Relaxed point defects in Hg4ZnTe5 (R3m)

Each is one defect in a periodic cell, named by the atoms that it adds and removes. Nearby atoms may have rearranged, and its site needn't be the most stable one. Unless it was free, the lattice is the bulk crystal's, which may come from another functional.

Hg in place of one Te atom (Hg29Te34Zn7, charge +2), relaxed in r2SCAN+rVV10:
70
Lattice="-9.0957 -7.8771 0 2.2739 -11.8156 0 0 -2.6257 18.6368" pbc="T T T"
Hg -2.291 -11.702 0.021
Hg -2.318 -3.842 0.037
Hg -4.599 -15.818 0.087
Hg 2.167 -11.855 0.079
Hg -4.462 -7.86 0.088
Hg 0.069 -7.932 0.085
Hg -6.839 -11.793 0.596
Te -4.484 -13.171 0.975
Te -6.811 -9.104 1.012
Te -0.078 -5.287 0.99
Te -4.536 -5.246 1.008
Te -6.809 -17.131 1.078
Te -0.07 -13.109 1.063
Te -2.232 -9.166 1.084
Hg -4.521 -13.138 3.827
Hg -0.033 -5.267 3.834
Hg -4.558 -5.242 3.821
Hg -6.829 -17.04 3.91
Hg 0.014 -13.119 3.892
Hg -6.834 -9.157 3.864
Hg -2.295 -9.185 3.917
Te -4.534 -18.368 4.824
Te -2.261 -14.452 4.816
Te -6.816 -14.414 4.802
Te -4.565 -10.523 4.805
Te 0.001 -10.501 4.826
Te -2.29 -6.559 4.828
Te 0.013 -2.647 4.797
Zn -6.827 -14.44 7.444
Zn -2.277 -14.438 7.449
Zn -4.565 -10.524 7.446
Zn -0.002 -10.505 7.449
Zn -0.006 -2.615 7.437
Zn -4.542 -18.374 7.454
Zn -2.275 -6.563 7.46
Te -6.813 -19.699 8.149
Te -4.533 -15.763 8.16
Te -6.831 -11.828 8.172
Te -2.27 -11.828 8.17
Te -4.537 -7.896 8.153
Te 0.011 -7.885 8.163
Te -2.265 -3.943 8.169
Hg -6.885 -19.71 10.945
Hg -4.534 -7.867 10.938
Hg -4.455 -15.818 10.951
Hg -2.261 -11.833 10.964
Hg -6.841 -11.744 10.969
Hg -0.086 -7.911 10.96
Hg -2.248 -3.915 10.96
Te -6.816 -17.041 11.921
Te -4.579 -13.175 11.938
Te -2.207 -17.096 12.012
Te -2.303 -9.236 12.018
Te -6.826 -9.148 11.968
Te 0.038 -5.29 11.986
Te 0.002 -13.146 12.058
Hg -6.823 -17.425 14.623
Hg -4.203 -12.959 14.639
Hg -6.809 -9.056 14.726
Hg -0.403 -5.049 14.699
Hg -2.233 -17.05 14.799
Hg -2.388 -9.333 14.799
Hg 0.137 -13.065 14.864
Hg -6.835 -14.45 15.577
Te -2.187 -14.434 15.849
Te -4.524 -18.306 15.894
Te -8.977 -10.492 15.9
Te -4.677 -10.545 15.899
Te -0.007 -10.443 15.899
Te -2.293 -6.694 15.865

Hg in place of one Te atom (Hg29Te34Zn7, charge -2), loosely relaxed in r2SCAN+rVV10:
70
Lattice="-9.0957 -7.8771 0 2.2739 -11.8156 0 0 -2.6257 18.6368" pbc="T T T"
Hg -4.622 -15.622 0.023
Hg -0.021 -7.807 0.003
Te 0.056 -13.131 0.949
Te -2.308 -9.188 0.903
Te -4.574 -5.228 0.923
Te -6.844 -17.067 0.973
Te -0.037 -5.184 1.006
Te -4.528 -13.037 1.058
Te -6.812 -9.044 1.068
Hg 0.01 -13.084 3.749
Hg -2.295 -9.168 3.7
Hg -4.523 -5.241 3.727
Hg -6.83 -17.051 3.787
Hg -4.505 -13.147 3.835
Hg -0.02 -5.235 3.791
Hg -6.821 -9.119 3.867
Te -2.215 -14.451 4.816
Te -6.824 -14.425 4.81
Te -4.538 -10.488 4.815
Te -0.019 -10.472 4.8
Te -2.279 -6.572 4.816
Te 0.001 -2.608 4.807
Te -4.524 -18.307 4.854
Zn -0.001 -2.622 7.441
Zn -4.513 -18.332 7.496
Zn -6.827 -14.42 7.45
Zn -2.24 -14.441 7.452
Zn -4.54 -10.465 7.451
Zn 0.003 -10.475 7.451
Zn -2.28 -6.538 7.46
Te -6.801 -19.692 8.126
Te -4.525 -15.712 8.203
Te -6.806 -11.803 8.203
Te -2.259 -11.812 8.163
Te -4.531 -7.864 8.236
Te 0.002 -7.855 8.214
Te -2.244 -3.933 8.217
Hg -6.81 -19.909 10.953
Hg -2.361 -11.838 10.993
Hg -4.537 -15.517 11.068
Hg -6.829 -11.943 11.052
Hg -4.56 -7.925 11.116
Hg -0.038 -7.65 11.091
Hg -2.238 -3.971 11.087
Te -6.817 -17.155 11.726
Te -2.326 -17.062 11.979
Te -0.037 -13.112 12.038
Te -2.222 -9.207 12.033
Te -6.816 -9.251 12.097
Te -4.524 -13.047 12.276
Te -0.015 -5.17 12.285
Hg -6.838 -14.457 14.057
Hg -6.718 -17.333 14.523
Hg -2.162 -16.838 14.819
Hg 0.149 -12.898 14.939
Hg -2.605 -9.187 14.905
Hg -6.847 -9.217 15.049
Te -2.237 -6.53 15.637
Te -2.259 -14.208 15.665
Te -4.658 -10.905 15.668
Te -0.047 -2.843 15.657
Te -4.466 -18.309 15.819
Te 0.018 -10.212 15.81
Hg 0.631 -5.784 16.341
Hg -5.137 -14.133 16.413
Hg -6.799 -22.266 18.419
Hg -4.587 -10.432 18.4
Hg -2.354 -6.543 18.422
Hg -2.192 -14.487 18.456
Hg -6.884 -14.31 18.604

Hg in place of one Te atom (Hg29Te34Zn7, charge -4), relaxed in r2SCAN+rVV10:
70
Lattice="-9.0957 -7.8771 0 2.2739 -11.8156 0 0 -2.6257 18.6368" pbc="T T T"
Hg -2.194 -3.958 0
Te -6.828 -17.014 0.993
Te -4.599 -13.13 1.008
Te -0.001 -13.127 1.011
Te -6.853 -9.186 1.031
Te -4.495 -5.261 1.042
Te 0.086 -5.257 1.037
Te -2.336 -9.247 1.087
Hg -6.835 -17.065 3.786
Hg -4.567 -13.143 3.803
Hg -0.015 -13.135 3.813
Hg -6.831 -9.228 3.841
Hg -0.006 -5.258 3.828
Hg -4.558 -5.241 3.847
Hg -2.335 -9.172 3.899
Te -4.556 -18.398 4.813
Te -0.017 -10.506 4.813
Te -6.824 -14.451 4.862
Te -2.277 -14.428 4.871
Te -4.573 -10.537 4.926
Te -2.29 -6.545 4.896
Te -0.016 -2.641 4.868
Zn -4.574 -18.315 7.458
Zn -6.823 -14.456 7.519
Zn -2.295 -14.411 7.537
Zn -0.02 -10.448 7.46
Zn 0.01 -2.639 7.522
Zn -4.581 -10.513 7.588
Zn -2.297 -6.542 7.567
Te -6.825 -19.702 8.14
Te -0.024 -7.844 8.203
Te -4.536 -15.738 8.252
Te -6.836 -11.84 8.335
Te -2.259 -11.775 8.306
Te -4.588 -7.866 8.279
Te -2.276 -3.904 8.284
Hg 0.412 -9.286 10.898
Hg -6.691 -19.172 11.056
Hg -4.848 -17.048 11.087
Hg -4.662 -7.908 11.203
Hg -2.181 -3.655 11.208
Hg -6.791 -11.975 11.346
Hg -2.319 -11.534 11.292
Hg -6.837 -15.165 11.81
Te -4.335 -13.304 11.925
Te -6.985 -9.247 12.037
Te -0.147 -5.401 11.96
Te -2.143 -16.998 12.052
Te 0.123 -12.868 12.065
Te -2.224 -8.905 12.145
Hg -6.86 -17.507 13.64
Hg -4.687 -13.203 14.72
Hg 0.146 -5.275 14.756
Hg -2.259 -17.173 14.86
Hg -0.023 -12.957 14.903
Hg -2.243 -9.349 14.937
Hg -6.836 -8.988 14.867
Te -6.813 -14.75 15.693
Te -4.7 -18.187 15.817
Te -2.264 -14.427 15.792
Te -4.631 -10.557 15.817
Te 0.004 -2.636 15.811
Te 0.205 -10.344 15.877
Te -2.206 -6.6 15.854
Hg -6.817 -14.348 18.415
Hg -4.466 -18.405 18.556
Hg -2.322 -14.481 18.577
Hg 2.255 -14.379 18.605
Hg -4.563 -10.511 18.619
Hg -0.142 -10.521 18.605

Hg in place of one Te atom (Hg29Te34Zn7, charge +1, atomic moments summing to 0.6 μB), relaxed in r2SCAN+rVV10:
70
Lattice="-9.0957 -7.8771 0 2.2739 -11.8156 0 0 -2.6257 18.6368" pbc="T T T"
Hg -4.615 -15.814 0.048
Hg -2.253 -11.713 0.011
Hg 0.078 -7.916 0.037
Hg -6.871 -11.755 0.588
Te -4.507 -13.151 0.93
Te -6.815 -9.064 0.995
Te -2.249 -9.141 1.035
Te -4.56 -5.258 1.016
Te -0.108 -5.263 0.966
Te -6.816 -17.143 1.063
Te -0.032 -13.114 1.059
Hg -4.522 -13.128 3.78
Hg -6.84 -9.151 3.844
Hg -0.044 -5.271 3.807
Hg -4.567 -5.243 3.82
Hg -6.827 -17.038 3.888
Hg 0.014 -13.116 3.879
Hg -2.305 -9.184 3.86
Te -4.545 -18.368 4.845
Te -6.816 -14.405 4.789
Te -2.269 -14.443 4.807
Te -4.568 -10.518 4.799
Te -0.006 -10.49 4.816
Te -2.296 -6.565 4.826
Te 0.014 -2.649 4.801
Zn -6.827 -14.438 7.435
Zn -4.575 -10.506 7.446
Zn -0.006 -10.503 7.446
Zn -0.01 -2.618 7.441
Zn -4.552 -18.375 7.483
Zn -2.286 -14.431 7.45
Zn -2.271 -6.553 7.458
Te -6.821 -19.701 8.163
Te -4.54 -15.756 8.164
Te -6.832 -11.829 8.183
Te -2.277 -11.82 8.157
Te -4.537 -7.89 8.181
Te 0.013 -7.88 8.168
Te -2.273 -3.937 8.167
Hg -6.852 -19.713 10.981
Hg -4.5 -15.691 10.982
Hg -6.912 -11.81 10.992
Hg -2.254 -11.77 10.965
Hg -4.557 -7.884 10.996
Hg -0.082 -7.739 10.985
Hg -2.28 -3.928 10.983
Te -6.84 -17.014 11.888
Te -2.274 -17.071 11.994
Te -4.562 -13.086 11.98
Te -0.013 -13.127 12.028
Te -6.835 -9.18 12.014
Te -2.267 -9.185 12.024
Te -0.03 -5.214 12.13
Hg -6.737 -17.389 14.589
Hg -2.237 -16.981 14.781
Hg -4.352 -13.303 14.759
Hg 0.167 -12.944 14.828
Hg -2.429 -9.317 14.824
Hg -6.833 -9.123 14.816
Hg 0.025 -5.444 15.033
Hg -6.671 -14.599 15.797
Te -4.668 -10.682 15.799
Te -2.388 -6.682 15.83
Te 0.038 -2.68 15.788
Te -4.487 -18.337 15.868
Te -2.059 -14.405 15.853
Te 0.031 -10.333 15.864
Hg 2.171 -14.462 18.562
Hg -4.473 -10.463 18.58
Hg -2.382 -6.466 18.602

Hg in place of one Te atom (Hg29Te34Zn7, charge -1, atomic moments summing to 0.7 μB), loosely relaxed in r2SCAN+rVV10:
70
Lattice="-9.0957 -7.8771 0 2.2739 -11.8156 0 0 -2.6257 18.6368" pbc="T T T"
Hg -4.633 -15.628 0.013
Hg -0.023 -7.799 0.082
Te -2.323 -9.168 0.92
Te -6.834 -17.06 0.998
Te 0.073 -13.111 0.964
Te -4.538 -13.005 0.965
Te -4.597 -5.196 0.988
Te 0.007 -5.158 0.993
Te -6.804 -9.083 1.08
Hg -2.298 -9.164 3.723
Hg -6.819 -17.062 3.815
Hg -4.572 -13.1 3.768
Hg -0.016 -13.097 3.781
Hg -4.531 -5.222 3.798
Hg -0.012 -5.227 3.791
Hg -6.827 -9.116 3.878
Te -6.825 -14.427 4.808
Te -2.283 -14.414 4.807
Te -4.541 -10.482 4.82
Te -0.02 -10.474 4.804
Te -2.273 -6.564 4.812
Te -0.007 -2.606 4.81
Te -4.526 -18.317 4.875
Zn -6.825 -14.415 7.45
Zn -0.012 -2.629 7.442
Zn -4.536 -18.343 7.518
Zn -2.291 -14.427 7.456
Zn -4.545 -10.461 7.457
Zn -0.009 -10.479 7.451
Zn -2.28 -6.535 7.459
Te -6.82 -19.703 8.139
Te -4.541 -15.724 8.228
Te -6.81 -11.802 8.205
Te -2.269 -11.808 8.173
Te -4.533 -7.861 8.24
Te 0.004 -7.854 8.206
Te -2.273 -3.927 8.194
Hg -6.797 -19.936 10.955
Hg -6.825 -12.005 11.034
Hg -2.383 -11.835 10.986
Hg -2.244 -4.006 11.04
Hg -4.516 -15.509 11.079
Hg -4.554 -7.931 11.102
Hg -0.024 -7.642 11.06
Te -6.806 -17.175 11.711
Te -2.313 -17.081 11.997
Te -0.048 -13.143 12.008
Te -2.205 -9.207 12.016
Te -6.802 -9.292 12.064
Te -4.516 -13.042 12.296
Te -0.022 -5.179 12.289
Hg -6.845 -14.545 14.012
Hg -6.709 -17.453 14.483
Hg -2.084 -16.858 14.812
Hg 0.112 -12.975 14.848
Hg -2.446 -9.267 14.854
Hg -6.892 -9.186 14.948
Te -2.353 -14.239 15.693
Te -4.66 -10.769 15.718
Te -2.178 -6.596 15.728
Te -0.033 -2.844 15.698
Te -4.427 -18.312 15.809
Te 0.066 -10.33 15.849
Hg -5.185 -13.744 16.288
Hg 0.612 -5.775 16.3
Hg -2.141 -14.449 18.482
Hg -6.846 -14.326 18.487
Hg -9.027 -10.437 18.467
Hg -4.607 -10.392 18.485
Hg -2.366 -6.543 18.531

Hg in place of one Te atom (Hg29Te34Zn7, charge -3, atomic moments summing to 0.6 μB), loosely relaxed in r2SCAN+rVV10:
70
Lattice="-9.0957 -7.8771 0 2.2739 -11.8156 0 0 -2.6257 18.6368" pbc="T T T"
Hg -4.525 -15.726 0.074
Te -6.842 -17.047 1.02
Te -4.57 -13.07 1.026
Te 0.006 -13.126 1.003
Te -2.25 -9.185 0.993
Te -4.49 -5.247 1.025
Te 0.078 -5.209 1.04
Te -6.823 -9.11 1.082
Hg -6.852 -17.066 3.831
Hg -4.562 -13.124 3.823
Hg -0.026 -13.149 3.815
Hg -2.313 -9.158 3.804
Hg -0.011 -5.275 3.838
Hg -4.562 -5.242 3.824
Hg -6.839 -9.199 3.9
Te -4.557 -18.369 4.845
Te -0.04 -10.517 4.8
Te -6.817 -14.443 4.861
Te -2.29 -14.442 4.871
Te -4.545 -10.506 4.888
Te -2.302 -6.556 4.866
Te -0.019 -2.651 4.854
Zn -0.021 -10.469 7.449
Zn -4.592 -18.312 7.494
Zn -6.823 -14.448 7.52
Zn -2.34 -14.434 7.532
Zn -4.578 -10.513 7.547
Zn -2.329 -6.578 7.528
Zn 0.007 -2.628 7.509
Te -6.842 -19.708 8.149
Te -0.032 -7.851 8.168
Te -2.293 -3.922 8.213
Te -4.571 -15.749 8.326
Te -6.833 -11.826 8.304
Te -2.277 -11.807 8.272
Te -4.595 -7.877 8.274
Hg 0.319 -9.133 10.884
Hg -6.861 -19.05 11.047
Hg -2.128 -3.634 11.083
Hg -4.884 -17.117 11.164
Hg -2.414 -11.75 11.203
Hg -4.664 -7.818 11.194
Hg -6.826 -11.86 11.311
Te -4.533 -13.443 11.912
Te -0.137 -5.419 11.908
Te -2.137 -16.912 12.006
Te -7.027 -9.156 11.999
Te 0.101 -12.866 12.052
Te -2.34 -9.11 12.084
Hg -6.984 -15.3 12.305
Hg -6.533 -17.553 13.93
Hg -4.691 -13.19 14.712
Hg 0.189 -5.262 14.709
Hg -2.176 -17.162 14.798
Hg -6.791 -9.083 14.806
Hg -0.053 -13.016 14.895
Hg -2.208 -9.326 14.893
Te -6.798 -14.695 15.806
Te -2.282 -14.457 15.773
Te -4.569 -10.572 15.801
Te 0.238 -10.384 15.776
Te -2.146 -6.613 15.81
Te 0.019 -2.639 15.783
Te -4.49 -18.324 15.909
Hg -6.818 -14.258 18.52
Hg -0.022 -10.427 18.55
Hg -2.285 -14.442 18.566
Hg 2.264 -14.407 18.576
Hg -4.544 -10.494 18.605
Hg -2.21 -6.567 18.593

Zn in place of one Te atom (Hg28Te34Zn8, charge -2), loosely relaxed in r2SCAN+rVV10:
70
Lattice="-9.0957 -7.8771 0 2.2739 -11.8156 0 0 -2.6257 18.6368" pbc="T T T"
Hg -2.315 -11.854 0.008
Hg -2.182 -3.952 0.005
Te -6.864 -17.043 0.942
Te -2.206 -9.133 0.902
Te -4.558 -5.227 0.915
Te -4.601 -13.082 1.036
Te 0.043 -13.113 0.984
Te 0.202 -5.077 0.977
Te -6.813 -8.924 1.258
Hg -6.844 -17.021 3.74
Hg -2.273 -9.143 3.704
Hg -0.074 -5.269 3.723
Hg -4.601 -5.238 3.703
Hg -4.519 -13.143 3.82
Hg 0.035 -13.089 3.772
Hg -6.852 -9.14 4.055
Te -6.846 -14.405 4.811
Te -2.227 -14.443 4.811
Te -4.506 -10.494 4.832
Te -0.007 -10.472 4.808
Te -2.331 -6.548 4.81
Te -4.576 -18.289 4.894
Te -0.028 -2.659 4.88
Zn -6.836 -14.388 7.449
Zn -2.267 -14.424 7.445
Zn 0.003 -10.483 7.449
Zn -4.548 -18.329 7.521
Zn -4.531 -10.465 7.465
Zn -2.297 -6.53 7.45
Zn -0.019 -2.612 7.512
Te -6.821 -19.681 8.228
Te -4.539 -15.704 8.182
Te -6.806 -11.787 8.237
Te -2.255 -11.805 8.201
Te -4.545 -7.857 8.248
Te -0.012 -7.853 8.177
Te -2.288 -3.926 8.236
Hg -4.566 -15.59 11.005
Hg -2.281 -11.715 11.033
Hg -0.078 -7.746 11.022
Hg -6.847 -19.871 11.08
Hg -6.837 -11.847 11.091
Hg -4.573 -7.872 11.111
Hg -2.378 -3.929 11.09
Te -6.851 -17.091 11.77
Te -2.374 -17.052 12.093
Te -4.514 -13.061 12.142
Te -0.064 -13.118 12.137
Te -6.813 -9.22 12.144
Te -2.275 -9.154 12.139
Te -0.071 -5.189 12.09
Hg -6.513 -16.181 14.375
Hg 0.015 -6.064 14.921
Hg -2.44 -17.092 14.997
Hg -4.596 -14.058 14.962
Hg 0.389 -12.814 15.026
Hg -2.377 -9.601 15.063
Hg -6.822 -9.28 15.102
Te -4.832 -18.369 15.749
Te 0.315 -10.127 15.72
Te -0.019 -2.98 15.727
Te -1.957 -14.411 15.836
Te -4.69 -11.021 15.758
Te -2.566 -6.853 15.85
Zn -6.922 -14.271 16.07
Hg -6.599 -13.932 18.445
Hg -9.052 -10.474 18.491
Hg -4.57 -10.504 18.516
Hg 0.012 -10.284 18.539
Hg -4.581 -18.3 18.557

Zn in place of one Te atom (Hg28Te34Zn8, charge -4), loosely relaxed in r2SCAN+rVV10:
70
Lattice="-9.0957 -7.8771 0 2.2739 -11.8156 0 0 -2.6257 18.6368" pbc="T T T"
Hg -6.75 -19.626 0.012
Te -4.566 -5.185 0.942
Te -6.834 -16.989 0.993
Te 0.017 -13.114 0.967
Te -4.672 -13.022 1.004
Te -2.307 -9.235 0.996
Te -6.813 -9.195 1.074
Te -0.031 -5.265 1.082
Hg -4.518 -13.187 3.743
Hg 0.001 -13.1 3.742
Hg -4.523 -5.234 3.73
Hg -6.796 -17.014 3.761
Hg -2.289 -9.25 3.774
Hg -6.819 -9.117 3.838
Hg -0.1 -5.287 3.852
Te -6.836 -14.418 4.846
Te -2.237 -14.446 4.833
Te -4.563 -10.538 4.838
Te 0.042 -10.488 4.813
Te -0.002 -2.629 4.813
Te -4.526 -18.32 4.866
Te -2.344 -6.635 4.885
Zn 0.021 -10.508 7.44
Zn -0.019 -2.636 7.434
Zn -4.552 -18.368 7.497
Zn -2.283 -14.451 7.457
Zn -6.827 -14.448 7.462
Zn -4.541 -10.478 7.458
Zn -2.315 -6.599 7.514
Te -2.24 -11.807 8.132
Te -6.809 -19.731 8.201
Te -4.541 -15.763 8.226
Te -6.823 -11.816 8.167
Te 0.001 -7.894 8.196
Te -2.282 -3.964 8.176
Te -4.567 -7.9 8.288
Hg -6.905 -11.891 11.014
Hg -2.129 -11.706 10.991
Hg -2.324 -4.002 11.036
Hg -6.751 -19.792 11.087
Hg -4.568 -15.795 11.119
Hg -0.002 -7.838 11.058
Hg -4.569 -7.907 11.177
Te -4.451 -13.081 11.781
Te -6.847 -17.158 11.971
Te 0.016 -13.186 12.059
Te -0.049 -5.26 12.098
Te -2.286 -17.098 12.16
Te -6.793 -9.308 12.166
Te -2.238 -9.174 12.151
Hg -5.124 -13.161 14.571
Hg -6.938 -16.874 14.9
Hg -0.27 -13.316 14.958
Hg -8.162 -13.001 15
Hg -2.206 -8.815 15.13
Hg -2.247 -17.195 15.171
Hg -6.633 -9.422 15.155
Te -4.613 -18.542 15.767
Te -2.63 -14.467 15.772
Te -4.235 -10.625 15.829
Te -0.072 -10.621 15.773
Te -1.919 -6.171 15.773
Zn -6.541 -14.713 15.89
Te -0.07 -2.538 15.87
Hg -7.073 -14.325 18.234
Hg -4.577 -18.212 18.532
Hg -2.314 -14.522 18.542
Hg -0.091 -10.456 18.548
Hg -2.237 -6.59 18.506
Hg -4.618 -10.468 18.599

Zn in place of one Te atom (Hg28Te34Zn8, charge +1, atomic moments summing to 0.6 μB), loosely relaxed in r2SCAN+rVV10:
70
Lattice="-9.0957 -7.8771 0 2.2739 -11.8156 0 0 -2.6257 18.6368" pbc="T T T"
Hg -4.616 -15.764 0.04
Hg 0.023 -7.922 0.099
Hg -6.864 -11.733 0.343
Te -4.505 -13.106 0.935
Te -0.096 -5.233 0.943
Te -6.818 -17.124 1.043
Te -2.311 -9.162 1.002
Te -6.81 -9.062 0.965
Te -4.576 -5.246 1.012
Te 0.031 -13.087 1.05
Hg -4.537 -13.11 3.78
Hg -6.848 -9.19 3.792
Hg -2.3 -9.159 3.825
Hg -4.564 -5.254 3.827
Hg -0.01 -5.223 3.76
Hg -6.836 -17.045 3.88
Hg 0.021 -13.096 3.876
Te -4.554 -18.386 4.815
Te -6.825 -14.405 4.792
Te -2.266 -14.442 4.797
Te -4.564 -10.5 4.804
Te -0.024 -10.476 4.849
Te -2.267 -6.538 4.816
Te 0.008 -2.63 4.845
Zn -6.833 -14.43 7.441
Zn -2.28 -14.433 7.446
Zn -4.542 -18.368 7.456
Zn -4.573 -10.501 7.45
Zn -0.006 -10.508 7.499
Zn -2.277 -6.539 7.463
Zn 0.017 -2.621 7.501
Te -6.809 -19.684 8.19
Te -4.542 -15.741 8.171
Te -6.813 -11.831 8.248
Te -2.288 -11.828 8.198
Te -4.541 -7.88 8.183
Te -0.001 -7.87 8.196
Te -2.257 -3.928 8.225
Hg -6.808 -19.639 11.021
Hg -4.473 -15.554 10.98
Hg -2.272 -11.807 11.023
Hg -4.592 -7.916 11.013
Hg -0.065 -7.696 11.012
Hg -6.828 -11.864 11.072
Hg -2.235 -3.946 11.065
Te -6.8 -16.952 11.894
Te -2.284 -17.062 11.968
Te 0.023 -13.103 12.02
Te -6.849 -9.192 12.047
Te -2.263 -9.177 12.001
Te -4.535 -13.065 12.206
Te 0.013 -5.215 12.245
Hg -6.696 -17.274 14.607
Hg -2.171 -16.867 14.744
Hg 0.197 -12.836 14.801
Hg -2.431 -9.352 14.788
Hg -6.835 -9.102 14.882
Hg -4.696 -13.581 15.052
Hg 0.077 -5.557 15.151
Te -4.678 -10.716 15.74
Te 0.008 -2.702 15.722
Te -4.442 -18.279 15.849
Te -2.089 -14.291 15.813
Te -2.416 -6.697 15.823
Te 0.067 -10.265 15.887
Zn -6.863 -14.55 16.058
Hg 2.226 -14.428 18.477
Hg -4.498 -10.411 18.483
Hg -2.194 -14.391 18.601
Hg -2.405 -6.444 18.6

Zn in place of one Te atom (Hg28Te34Zn8, charge -1, atomic moments summing to 0.6 μB), relaxed in r2SCAN+rVV10:
70
Lattice="-9.0957 -7.8771 0 2.2739 -11.8156 0 0 -2.6257 18.6368" pbc="T T T"
Hg -2.282 -3.916 0.012
Te -2.229 -9.142 0.942
Te -6.846 -17.007 0.985
Te 0.016 -13.103 0.987
Te -4.61 -13.044 0.956
Te -4.577 -5.279 0.954
Te -6.831 -9.082 1.115
Te -0.02 -5.231 1.08
Hg -6.845 -17.033 3.787
Hg -4.541 -13.106 3.759
Hg -0.003 -13.106 3.789
Hg -2.276 -9.15 3.753
Hg -4.573 -5.245 3.753
Hg -6.843 -9.144 3.914
Hg -0.048 -5.24 3.87
Te -6.819 -14.413 4.814
Te -2.268 -14.441 4.799
Te -4.537 -10.487 4.814
Te -0.01 -10.481 4.814
Te -4.565 -18.324 4.853
Te -2.323 -6.559 4.857
Te -0.022 -2.61 4.866
Zn -6.834 -14.43 7.448
Zn -2.27 -14.437 7.443
Zn -4.55 -18.369 7.484
Zn -4.562 -10.482 7.453
Zn -0.005 -10.487 7.453
Zn -2.302 -6.541 7.493
Zn -0.013 -2.614 7.5
Te -6.826 -19.679 8.213
Te -4.538 -15.742 8.157
Te -6.826 -11.817 8.215
Te -2.276 -11.812 8.17
Te -4.558 -7.875 8.239
Te -0.014 -7.866 8.206
Te -2.281 -3.924 8.241
Hg -4.579 -15.674 10.964
Hg -2.26 -11.744 10.994
Hg -0.02 -7.798 11.048
Hg -6.834 -19.769 11.05
Hg -6.86 -11.864 11.059
Hg -4.567 -7.868 11.087
Hg -2.316 -3.976 11.093
Te -6.824 -17.076 11.947
Te -4.513 -13.094 12.041
Te -2.341 -17.056 12.083
Te -0.032 -13.127 12.066
Te -6.822 -9.223 12.079
Te -2.272 -9.178 12.098
Te -0.029 -5.238 12.162
Hg -6.184 -16.331 14.599
Hg -4.673 -13.865 14.826
Hg 0.219 -12.756 14.891
Hg -6.804 -9.3 14.944
Hg -2.255 -17.023 14.958
Hg -2.314 -9.569 14.962
Hg -0.011 -5.566 15.078
Te -4.656 -10.96 15.748
Te 0.355 -10.094 15.728
Te -4.592 -18.412 15.81
Te -2.048 -14.331 15.801
Te -2.431 -6.827 15.85
Te -0.064 -2.727 15.798
Zn -6.962 -14.274 16.084
Hg -4.565 -10.534 18.529
Hg 0.004 -10.406 18.492
Hg -6.801 -22.242 18.593
Hg -4.552 -18.3 18.632
Hg -2.287 -14.428 18.607
Hg -6.959 -14.268 18.587

Zn in place of one Te atom (Hg28Te34Zn8, charge -3, atomic moments summing to 0.6 μB), loosely relaxed in r2SCAN+rVV10:
70
Lattice="-9.0957 -7.8771 0 2.2739 -11.8156 0 0 -2.6257 18.6368" pbc="T T T"
Te -2.26 -9.169 0.93
Te -4.52 -5.199 0.948
Te -6.858 -17.034 0.95
Te -4.614 -13.089 1.023
Te 0.058 -13.113 0.976
Te 0.217 -5.123 0.983
Te -6.807 -8.939 1.237
Hg -6.843 -17.04 3.739
Hg -2.297 -9.171 3.715
Hg -0.077 -5.281 3.721
Hg -4.574 -5.249 3.727
Hg -4.516 -13.142 3.796
Hg 0.028 -13.1 3.759
Hg -6.859 -9.128 4.028
Te -6.838 -14.415 4.811
Te -2.231 -14.443 4.818
Te -4.53 -10.502 4.848
Te -0.009 -10.48 4.803
Te -2.32 -6.572 4.83
Te -4.565 -18.286 4.905
Te -0.025 -2.667 4.862
Zn -6.827 -14.401 7.446
Zn -2.254 -14.416 7.446
Zn 0.012 -10.488 7.438
Zn -4.547 -18.334 7.526
Zn -4.532 -10.467 7.475
Zn -2.302 -6.529 7.46
Zn -0.011 -2.622 7.485
Te -6.819 -19.7 8.203
Te -4.525 -15.703 8.183
Te -6.807 -11.792 8.226
Te -2.245 -11.798 8.191
Te -0.013 -7.855 8.165
Te -2.283 -3.924 8.235
Te -4.548 -7.859 8.262
Hg -4.565 -15.576 11.012
Hg -2.276 -11.721 11.028
Hg -0.071 -7.745 11.014
Hg -6.853 -19.861 11.066
Hg -6.834 -11.847 11.084
Hg -4.588 -7.884 11.135
Hg -2.386 -3.916 11.099
Te -6.847 -17.097 11.698
Te -2.378 -17.051 12.099
Te -4.506 -13.042 12.118
Te -2.267 -9.146 12.132
Te -0.074 -5.181 12.07
Te -0.061 -13.113 12.154
Te -6.829 -9.224 12.156
Hg -6.628 -16.274 14.396
Hg 0.045 -5.992 14.93
Hg -2.439 -17.078 15.012
Hg -4.611 -14.028 14.955
Hg 0.367 -12.802 15.07
Hg -2.409 -9.545 15.064
Hg -6.792 -9.236 15.141
Te 0.002 -2.928 15.725
Te -4.82 -18.362 15.774
Te -1.936 -14.415 15.841
Te -4.671 -10.958 15.788
Te 0.244 -10.142 15.768
Te -2.537 -6.8 15.852
Zn -6.884 -14.322 16.005
Hg -6.63 -13.944 18.386
Hg -9.038 -10.454 18.483
Hg -4.574 -10.446 18.523
Hg -4.552 -18.319 18.563
Hg -2.314 -14.51 18.629
Hg -0.041 -10.347 18.563
Hg -2.134 -6.585 18.632
